Relaxed structures from a DFT study of a (101) superlattice of rutile TiO2 and ZrO2; 1 and 1 cation planes in turn, stress-free

They can include metastable forms, forms that only their symmetry keeps from distorting, and reference structures, such as a clean host or a free molecule. Many lattices were held, and may come from another functional. Learned potentials proposed many of the starting structures, and made any amorphous part.

A crystal, started in the rutile structure (TiZrO4), loosely relaxed in PBEsol with the lattice free:
{"group": "P2_1", "cell": {"a": 5.615, "b": 4.757, "c": 5.645, "beta": 113.17}, "sites": [["O", "2a", 0.1382, 0.7813, 0.085], ["O", "2a", 0.14, 0.6882, 0.5793], ["O", "2a", 0.3346, 0.3048, 0.3861], ["O", "2a", 0.3368, 0.1638, 0.8847], ["Ti", "2a", 0.0123, 0.5126, 0.2544], ["Zr", "2a", 0.4997, 0.4883, 0.7511]]}

A crystal, started in the rutile structure (TiZrO4), relaxed in PBEsol with the lattice free:
{"group": "Pc", "cell": {"a": 5.623, "b": 4.748, "c": 5.663, "beta": 113.27}, "sites": [["O", "2a", 0.1403, 0.4572, 0.8392], ["O", "2a", 0.3342, 0.0679, 0.6394], ["O", "2a", 0.6637, 0.4302, 0.3659], ["O", "2a", 0.8611, 0.049, 0.1738], ["Ti", "2a", 0.0025, 0.2561, 0.4773], ["Zr", "2a", 0.4982, 0.2493, 0.001]]}

A crystal, started in the rutile structure (TiZrO4), relaxed in r2SCAN+rVV10 with the lattice free:
{"group": "Pc", "cell": {"a": 5.622, "b": 4.746, "c": 5.66, "beta": 112.92}, "sites": [["O", "2a", 0.1397, 0.4574, 0.8387], ["O", "2a", 0.3346, 0.0693, 0.6384], ["O", "2a", 0.6634, 0.4287, 0.3663], ["O", "2a", 0.8618, 0.0481, 0.1735], ["Ti", "2a", 0.0022, 0.2549, 0.4788], ["Zr", "2a", 0.4983, 0.2495, 0.0007]]}

A crystal, started in the rutile structure (TiZrO4), relaxed in LDA with the lattice free:
{"group": "Pc", "cell": {"a": 5.571, "b": 4.711, "c": 5.601, "beta": 112.98}, "sites": [["O", "2a", 0.1386, 0.4559, 0.8377], ["O", "2a", 0.3348, 0.0696, 0.6373], ["O", "2a", 0.6633, 0.4281, 0.3667], ["O", "2a", 0.8626, 0.0475, 0.1726], ["Ti", "2a", 0.002, 0.2545, 0.4819], ["Zr", "2a", 0.4988, 0.2493, 0.0004]]}
